Relaxed structures from a DFT study of these cases:
- the reaction ZnBr* + F* + HBr(g) → ZnBr2* + HF(g) at a top Zn atom (originally bonded to 4 F and 1 O) on fluorinated wurtzite ZnO(10-10), with 11.9 F per nm²
- the reaction ZnBr2* → Zn vacancy + ZnBr2(g) at a top Zn atom (originally bonded to 4 F and 1 O) on fluorinated wurtzite ZnO(10-10), with 11.9 F per nm²
- the reaction Zn* + 2 F* → Zn vacancy + ZnF2(g) at a top Zn atom (originally bonded to 4 F and 1 O) on fluorinated wurtzite ZnO(10-10), with 11.9 F per nm²
- the reaction Zn* + 2 F* + 2 HBr(g) → Zn vacancy + ZnBr2(g) + 2 HF(g) at a top Zn atom (originally bonded to 4 F and 1 O) on fluorinated wurtzite ZnO(10-10), with 11.9 F per nm²
- the reaction ZnBr* + F* + SiBr4(g) → ZnBr2* + SiFBr3(g) at a top Zn atom (originally bonded to 4 F and 1 O) on fluorinated wurtzite ZnO(10-10), with 11.9 F per nm²
- the reaction Zn* + 2 F* + 2 SiBr4(g) → Zn vacancy + ZnBr2(g) + 2 SiFBr3(g) at a top Zn atom (originally bonded to 4 F and 1 O) on fluorinated wurtzite ZnO(10-10), with 11.9 F per nm²
- a top Zn atom (originally bonded to 4 F and 1 O) carrying 1 Br (the surface has 1 F fewer) on fluorinated wurtzite ZnO(10-10), with 11.9 F per nm²
- a top Zn atom (originally bonded to 4 F and 1 O) carrying 2 Br (the surface has 2 F fewer) on fluorinated wurtzite ZnO(10-10), with 11.9 F per nm²

They can include metastable forms and reference structures, such as a clean host or a free molecule. Learned potentials proposed many of the starting structures, and made any amorphous part.

A slab (Br2F30O48Zn64), relaxed in r2SCAN+rVV10 with the first 72 atoms held:
144
Lattice="12.232 0 0 -5.4269 10.9622 0 0 0 32.5" pbc="T T F"
F 7.604 2.604 6
F 3.189 5.344 6
F -1.225 8.085 6
F 6.592 10.825 6
F 5.708 0.108 6.566
F 1.293 2.848 6.566
F 9.11 5.589 6.566
F 4.696 8.329 6.566
Zn 0.763 1.065 7.164
Zn 8.58 3.806 7.164
Zn 4.166 6.546 7.164
Zn -0.249 9.287 7.164
Zn 6.806 1.475 7.353
Zn 2.391 4.216 7.353
Zn -2.023 6.957 7.353
Zn 5.794 9.697 7.353
O 2.419 0.333 7.753
O 10.237 3.073 7.753
O 5.822 5.814 7.753
O 1.407 8.554 7.753
F 8.484 0.379 7.923
F 4.069 3.119 7.923
F -0.345 5.86 7.923
F 7.472 8.6 7.923
O 11.643 0.29 8.563
Zn 10.093 1.431 8.645
O 7.228 3.031 8.563
Zn 5.678 4.171 8.645
O 2.813 5.771 8.563
Zn 1.264 6.912 8.645
O -1.601 8.512 8.563
Zn -3.151 9.652 8.645
Zn 3.641 1.34 8.679
Zn -0.774 4.081 8.679
Zn 7.043 6.822 8.679
Zn 2.629 9.562 8.679
F 5.519 0.695 8.988
F 1.105 3.436 8.988
F 8.922 6.176 8.988
F 4.507 8.917 8.988
Zn 12.2 0.006 10.413
Zn 7.785 2.747 10.413
Zn 3.371 5.487 10.413
Zn -1.044 8.228 10.413
O 9.46 1.704 10.505
O 5.045 4.444 10.505
O 0.63 7.185 10.505
O -3.784 9.925 10.505
O 3.331 1.725 10.573
O -1.083 4.466 10.573
O 6.734 7.206 10.573
O 2.319 9.947 10.573
Zn 6.114 0.017 10.766
Zn 1.699 2.757 10.766
Zn -2.716 5.498 10.766
Zn 5.102 8.238 10.766
Zn 9.171 0.023 11.44
Zn 10.832 2.724 11.447
Zn 4.756 2.763 11.44
Zn 0.342 5.504 11.44
Zn 6.417 5.465 11.447
Zn -4.073 8.244 11.44
Zn 2.002 8.205 11.447
Zn -2.412 10.946 11.447
O 0.27 1.677 11.48
O 6.446 1.766 11.519
O 8.087 4.417 11.48
O 2.031 4.507 11.519
O -2.384 7.247 11.519
O 3.673 7.158 11.48
O -0.742 9.898 11.48
O 5.433 9.988 11.519
O 2.481 0.292 13.343
O 8.66 0.384 13.307
Zn 0.801 1.329 13.345
O 10.297 3.034 13.345
O 4.245 3.132 13.308
O 5.895 5.776 13.348
O -0.159 5.877 13.312
Zn 4.205 6.797 13.343
O 1.462 8.512 13.339
O 7.666 8.596 13.314
Zn -0.215 9.554 13.348
Zn 6.981 1.403 13.372
Zn 8.61 4.072 13.354
Zn 2.571 4.155 13.374
Zn -1.84 6.894 13.376
Zn 5.996 9.626 13.367
Zn -0.508 4.126 14.049
Zn 2.909 9.586 14.029
Zn 3.907 1.385 14.058
Zn 7.353 6.833 14.063
O 5.544 0.343 14.215
O 1.132 3.087 14.203
O 8.992 5.805 14.234
O 4.549 8.559 14.18
O 11.676 0.336 14.328
O 7.248 3.07 14.315
O 2.832 5.826 14.33
O -1.555 8.554 14.346
Zn 9.996 1.364 14.412
Zn 5.58 4.111 14.43
Zn 1.156 6.86 14.439
Zn -3.236 9.586 14.424
F 3.285 2.043 15.836
F 6.748 7.539 15.823
F 2.285 10.199 15.817
F -1.018 4.785 15.862
Zn 1.413 2.736 16.098
Zn 4.874 8.184 16.064
Zn 0.424 10.934 16.108
Zn 0.092 0.062 16.177
Zn 7.877 2.813 16.177
Zn 9.325 5.43 16.156
Zn 3.439 5.561 16.188
Zn -0.93 8.297 16.207
O 9.398 1.637 16.258
O 4.963 4.396 16.26
O 0.639 7.17 16.314
O -3.796 9.884 16.27
F 5.274 9.959 16.837
F 6.263 1.751 16.875
F 1.808 4.512 16.907
O 7.923 4.519 16.922
F -2.555 7.246 16.873
O 0.207 1.723 17.045
O 3.638 7.228 17.024
O -0.789 9.951 17.072
Zn 9.009 0.068 17.419
Zn 4.59 2.843 17.472
Zn 8.006 8.324 17.474
Zn 6.317 5.221 17.63
Zn 0.224 5.674 17.561
Zn 2.024 8.008 17.649
Zn 10.758 2.324 17.663
Zn -2.448 10.664 17.666
F 3.492 1.487 18.269
F 6.875 6.984 18.261
F 2.434 9.796 18.274
F 9.91 1.028 18.822
F 5.402 3.985 18.812
Br -1.485 4.43 18.788
F -3.411 9.445 18.825
Br 1.086 6.86 19.523

A slab (Br2F30O48Zn64), relaxed in r2SCAN+rVV10 with the first 72 atoms held:
144
Lattice="12.232 0 0 -5.4269 10.9622 0 0 0 32.5" pbc="T T F"
F 7.604 2.604 6
F 3.189 5.344 6
F -1.225 8.085 6
F 6.592 10.825 6
F 5.708 0.108 6.566
F 1.293 2.848 6.566
F 9.11 5.589 6.566
F 4.696 8.329 6.566
Zn 0.763 1.065 7.164
Zn 8.58 3.806 7.164
Zn 4.166 6.546 7.164
Zn -0.249 9.287 7.164
Zn 6.806 1.475 7.353
Zn 2.391 4.216 7.353
Zn -2.023 6.957 7.353
Zn 5.794 9.697 7.353
O 2.419 0.333 7.753
O 10.237 3.073 7.753
O 5.822 5.814 7.753
O 1.407 8.554 7.753
F 8.484 0.379 7.923
F 4.069 3.119 7.923
F -0.345 5.86 7.923
F 7.472 8.6 7.923
O 11.643 0.29 8.563
Zn 10.093 1.431 8.645
O 7.228 3.031 8.563
Zn 5.678 4.171 8.645
O 2.813 5.771 8.563
Zn 1.264 6.912 8.645
O -1.601 8.512 8.563
Zn -3.151 9.652 8.645
Zn 3.641 1.34 8.679
Zn -0.774 4.081 8.679
Zn 7.043 6.822 8.679
Zn 2.629 9.562 8.679
F 5.519 0.695 8.988
F 1.105 3.436 8.988
F 8.922 6.176 8.988
F 4.507 8.917 8.988
Zn 12.2 0.006 10.413
Zn 7.785 2.747 10.413
Zn 3.371 5.487 10.413
Zn -1.044 8.228 10.413
O 9.46 1.704 10.505
O 5.045 4.444 10.505
O 0.63 7.185 10.505
O -3.784 9.925 10.505
O 3.331 1.725 10.573
O -1.083 4.466 10.573
O 6.734 7.206 10.573
O 2.319 9.947 10.573
Zn 6.114 0.017 10.766
Zn 1.699 2.757 10.766
Zn -2.716 5.498 10.766
Zn 5.102 8.238 10.766
Zn 9.171 0.023 11.44
Zn 10.832 2.724 11.447
Zn 4.756 2.763 11.44
Zn 0.342 5.504 11.44
Zn 6.417 5.465 11.447
Zn -4.073 8.244 11.44
Zn 2.002 8.205 11.447
Zn -2.412 10.946 11.447
O 0.27 1.677 11.48
O 6.446 1.766 11.519
O 8.087 4.417 11.48
O 2.031 4.507 11.519
O -2.384 7.247 11.519
O 3.673 7.158 11.48
O -0.742 9.898 11.48
O 5.433 9.988 11.519
O 2.481 0.292 13.343
O 8.66 0.384 13.307
Zn 0.8 1.329 13.346
O 10.297 3.034 13.345
O 4.245 3.132 13.308
O 5.896 5.776 13.349
O -0.16 5.876 13.311
Zn 4.206 6.796 13.342
O 1.463 8.514 13.339
O 7.666 8.595 13.314
Zn -0.214 9.554 13.348
Zn 6.981 1.403 13.372
Zn 8.61 4.072 13.354
Zn 2.571 4.155 13.374
Zn -1.841 6.894 13.376
Zn 5.996 9.626 13.368
Zn -0.508 4.126 14.048
Zn 2.91 9.586 14.029
Zn 3.907 1.385 14.058
Zn 7.353 6.832 14.064
O 5.544 0.344 14.215
O 1.131 3.087 14.203
O 8.992 5.805 14.235
O 4.55 8.559 14.18
O 11.676 0.335 14.329
O 7.248 3.07 14.315
O 2.832 5.825 14.329
O -1.555 8.555 14.345
Zn 9.996 1.364 14.412
Zn 5.579 4.111 14.431
Zn 1.157 6.86 14.436
Zn -3.237 9.585 14.425
F 3.284 2.042 15.835
F 6.747 7.538 15.825
F 2.286 10.199 15.817
F -1.017 4.783 15.862
Zn 1.412 2.736 16.098
Zn 4.872 8.182 16.065
Zn 0.425 10.935 16.108
Zn 0.093 0.061 16.178
Zn 7.878 2.813 16.177
Zn 9.326 5.43 16.156
Zn 3.436 5.561 16.189
Zn -0.929 8.299 16.205
O 9.398 1.637 16.258
O 4.959 4.396 16.261
O 0.64 7.17 16.31
O -3.796 9.883 16.272
F 5.273 9.958 16.836
F 6.263 1.751 16.875
F 1.805 4.512 16.908
O 7.92 4.521 16.918
F -2.553 7.246 16.872
O 0.207 1.723 17.046
O 3.636 7.227 17.026
O -0.787 9.951 17.071
Zn 9.011 0.067 17.419
Zn 4.588 2.843 17.471
Zn 8.008 8.321 17.476
Zn 6.315 5.221 17.63
Zn 0.219 5.675 17.557
Zn 2.021 8.008 17.649
Zn 10.759 2.323 17.664
Zn -2.446 10.663 17.666
F 3.493 1.486 18.271
F 6.876 6.982 18.264
F 2.433 9.797 18.273
F 9.912 1.026 18.822
F 5.405 3.981 18.811
Br -1.491 4.43 18.785
F -3.4 9.436 18.826
Br 1.058 6.877 19.52

A slab (Br2F30O48Zn64), relaxed in r2SCAN+rVV10 with the first 72 atoms held:
144
Lattice="12.232 0 0 -5.4269 10.9622 0 0 0 32.5" pbc="T T F"
F 7.604 2.604 6
F 3.189 5.344 6
F -1.225 8.085 6
F 6.592 10.825 6
F 5.708 0.108 6.566
F 1.293 2.848 6.566
F 9.11 5.589 6.566
F 4.696 8.329 6.566
Zn 0.763 1.065 7.164
Zn 8.58 3.806 7.164
Zn 4.166 6.546 7.164
Zn -0.249 9.287 7.164
Zn 6.806 1.475 7.353
Zn 2.391 4.216 7.353
Zn -2.023 6.957 7.353
Zn 5.794 9.697 7.353
O 2.419 0.333 7.753
O 10.237 3.073 7.753
O 5.822 5.814 7.753
O 1.407 8.554 7.753
F 8.484 0.379 7.923
F 4.069 3.119 7.923
F -0.345 5.86 7.923
F 7.472 8.6 7.923
O 11.643 0.29 8.563
Zn 10.093 1.431 8.645
O 7.228 3.031 8.563
Zn 5.678 4.171 8.645
O 2.813 5.771 8.563
Zn 1.264 6.912 8.645
O -1.601 8.512 8.563
Zn -3.151 9.652 8.645
Zn 3.641 1.34 8.679
Zn -0.774 4.081 8.679
Zn 7.043 6.822 8.679
Zn 2.629 9.562 8.679
F 5.519 0.695 8.988
F 1.105 3.436 8.988
F 8.922 6.176 8.988
F 4.507 8.917 8.988
Zn 12.2 0.006 10.413
Zn 7.785 2.747 10.413
Zn 3.371 5.487 10.413
Zn -1.044 8.228 10.413
O 9.46 1.704 10.505
O 5.045 4.444 10.505
O 0.63 7.185 10.505
O -3.784 9.925 10.505
O 3.331 1.725 10.573
O -1.083 4.466 10.573
O 6.734 7.206 10.573
O 2.319 9.947 10.573
Zn 6.114 0.017 10.766
Zn 1.699 2.757 10.766
Zn -2.716 5.498 10.766
Zn 5.102 8.238 10.766
Zn 9.171 0.023 11.44
Zn 10.832 2.724 11.447
Zn 4.756 2.763 11.44
Zn 0.342 5.504 11.44
Zn 6.417 5.465 11.447
Zn -4.073 8.244 11.44
Zn 2.002 8.205 11.447
Zn -2.412 10.946 11.447
O 0.27 1.677 11.48
O 6.446 1.766 11.519
O 8.087 4.417 11.48
O 2.031 4.507 11.519
O -2.384 7.247 11.519
O 3.673 7.158 11.48
O -0.742 9.898 11.48
O 5.433 9.988 11.519
O 2.475 0.304 13.335
O 8.663 0.381 13.31
O 10.305 3.029 13.347
O 4.247 3.131 13.309
Zn 8.623 4.07 13.348
O 5.89 5.787 13.34
O -0.166 5.857 13.316
Zn 4.198 6.802 13.35
O 1.463 8.501 13.341
O 7.658 8.601 13.311
Zn -0.209 9.551 13.341
Zn 0.797 1.344 13.355
Zn 6.989 1.402 13.368
Zn 2.577 4.155 13.379
Zn -1.839 6.889 13.37
Zn 5.987 9.63 13.367
Zn 2.898 9.589 14.04
Zn 3.914 1.378 14.051
Zn -0.506 4.113 14.079
Zn 7.339 6.845 14.065
O 5.553 0.339 14.206
O 1.15 3.094 14.246
O 8.979 5.813 14.221
O 4.542 8.565 14.184
O 11.678 0.334 14.327
O 7.255 3.074 14.302
O -1.579 8.568 14.31
Zn 9.998 1.362 14.426
Zn 5.59 4.117 14.413
O 2.847 5.812 14.366
Zn 1.162 6.838 14.428
Zn -3.256 9.604 14.417
F 3.295 1.963 15.843
F 6.725 7.557 15.826
F 2.283 10.188 15.835
F -1.061 4.708 15.892
Zn 1.44 2.732 16.135
Zn 9.313 5.433 16.127
Zn 4.857 8.235 16.08
Zn -0.948 8.311 16.149
Zn 0.426 10.945 16.103
Zn 0.083 0.068 16.187
Zn 7.866 2.81 16.164
O 5.029 4.422 16.245
Zn 3.51 5.607 16.218
O 9.386 1.641 16.261
O 0.587 7.146 16.266
O -3.795 9.897 16.274
F 6.259 1.757 16.862
F -2.553 7.244 16.853
F 5.271 9.987 16.883
O 0.127 1.752 16.995
O 7.976 4.491 16.958
O 3.584 7.306 17.017
O -0.757 9.925 17.063
Zn 9.006 0.103 17.465
Zn 4.597 2.861 17.476
Zn 8.012 8.328 17.466
Zn 6.369 5.208 17.634
Zn 1.948 8.06 17.616
Zn 10.727 2.423 17.658
Zn 0.05 5.862 17.661
Zn -2.409 10.641 17.67
Br 2.095 4.332 17.858
F 3.589 1.43 18.29
F 6.898 6.98 18.259
F 2.439 9.807 18.306
F 9.854 1.154 18.838
F 5.451 3.977 18.813
F -3.374 9.418 18.821
Br -1.527 4.539 18.88
F 0.818 7.16 18.89

A slab (Br2F30O48Zn64), relaxed in r2SCAN+rVV10 with the first 72 atoms held:
144
Lattice="12.232 0 0 -5.4269 10.9622 0 0 0 32.5" pbc="T T F"
F 7.604 2.604 6
F 3.189 5.344 6
F -1.225 8.085 6
F 6.592 10.825 6
F 5.708 0.108 6.566
F 1.293 2.848 6.566
F 9.11 5.589 6.566
F 4.696 8.329 6.566
Zn 0.763 1.065 7.164
Zn 8.58 3.806 7.164
Zn 4.166 6.546 7.164
Zn -0.249 9.287 7.164
Zn 6.806 1.475 7.353
Zn 2.391 4.216 7.353
Zn -2.023 6.957 7.353
Zn 5.794 9.697 7.353
O 2.419 0.333 7.753
O 10.237 3.073 7.753
O 5.822 5.814 7.753
O 1.407 8.554 7.753
F 8.484 0.379 7.923
F 4.069 3.119 7.923
F -0.345 5.86 7.923
F 7.472 8.6 7.923
O 11.643 0.29 8.563
Zn 10.093 1.431 8.645
O 7.228 3.031 8.563
Zn 5.678 4.171 8.645
O 2.813 5.771 8.563
Zn 1.264 6.912 8.645
O -1.601 8.512 8.563
Zn -3.151 9.652 8.645
Zn 3.641 1.34 8.679
Zn -0.774 4.081 8.679
Zn 7.043 6.822 8.679
Zn 2.629 9.562 8.679
F 5.519 0.695 8.988
F 1.105 3.436 8.988
F 8.922 6.176 8.988
F 4.507 8.917 8.988
Zn 12.2 0.006 10.413
Zn 7.785 2.747 10.413
Zn 3.371 5.487 10.413
Zn -1.044 8.228 10.413
O 9.46 1.704 10.505
O 5.045 4.444 10.505
O 0.63 7.185 10.505
O -3.784 9.925 10.505
O 3.331 1.725 10.573
O -1.083 4.466 10.573
O 6.734 7.206 10.573
O 2.319 9.947 10.573
Zn 6.114 0.017 10.766
Zn 1.699 2.757 10.766
Zn -2.716 5.498 10.766
Zn 5.102 8.238 10.766
Zn 9.171 0.023 11.44
Zn 10.832 2.724 11.447
Zn 4.756 2.763 11.44
Zn 0.342 5.504 11.44
Zn 6.417 5.465 11.447
Zn -4.073 8.244 11.44
Zn 2.002 8.205 11.447
Zn -2.412 10.946 11.447
O 0.27 1.677 11.48
O 6.446 1.766 11.519
O 8.087 4.417 11.48
O 2.031 4.507 11.519
O -2.384 7.247 11.519
O 3.673 7.158 11.48
O -0.742 9.898 11.48
O 5.433 9.988 11.519
O 2.475 0.303 13.335
O 8.664 0.381 13.31
O 10.305 3.029 13.347
O 4.247 3.131 13.309
Zn 8.624 4.07 13.348
O 5.889 5.787 13.339
O -0.166 5.858 13.316
Zn 4.198 6.803 13.35
O 1.463 8.5 13.341
O 7.658 8.602 13.31
Zn -0.209 9.551 13.341
Zn 0.796 1.344 13.355
Zn 6.989 1.403 13.368
Zn 2.576 4.155 13.379
Zn -1.839 6.889 13.37
Zn 5.987 9.63 13.367
Zn 2.898 9.589 14.04
Zn 3.914 1.378 14.051
Zn -0.506 4.114 14.08
Zn 7.338 6.845 14.064
O 5.553 0.339 14.206
O 1.15 3.094 14.247
O 8.979 5.813 14.222
O 4.542 8.565 14.183
O 11.677 0.334 14.328
O 7.256 3.074 14.303
O -1.58 8.568 14.31
Zn 9.998 1.362 14.426
Zn 5.59 4.117 14.413
O 2.846 5.812 14.366
Zn 1.162 6.838 14.429
Zn -3.256 9.604 14.416
F 3.296 1.964 15.843
F 6.726 7.559 15.825
F 2.283 10.187 15.835
F -1.063 4.707 15.891
Zn 1.441 2.733 16.135
Zn 9.312 5.434 16.128
Zn 4.858 8.236 16.08
Zn -0.95 8.311 16.15
Zn 0.425 10.944 16.102
Zn 0.084 0.068 16.188
Zn 7.866 2.811 16.164
O 5.031 4.422 16.245
Zn 3.511 5.607 16.217
O 9.387 1.641 16.261
O 0.586 7.147 16.267
O -3.794 9.897 16.274
F 6.258 1.757 16.861
F -2.554 7.245 16.855
F 5.272 9.987 16.884
O 0.128 1.752 16.995
O 7.978 4.49 16.962
O 3.583 7.307 17.015
O -0.758 9.925 17.064
Zn 9.006 0.102 17.466
Zn 4.598 2.861 17.474
Zn 8.01 8.33 17.465
Zn 6.37 5.208 17.636
Zn 1.948 8.062 17.615
Zn 10.727 2.423 17.657
Zn 0.052 5.864 17.664
Zn -2.409 10.643 17.671
Br 2.096 4.334 17.857
F 3.59 1.431 18.292
F 6.897 6.981 18.258
F 2.439 9.808 18.307
F 9.856 1.154 18.838
F 5.45 3.978 18.813
F -3.38 9.424 18.821
Br -1.524 4.539 18.881
F 0.822 7.163 18.892
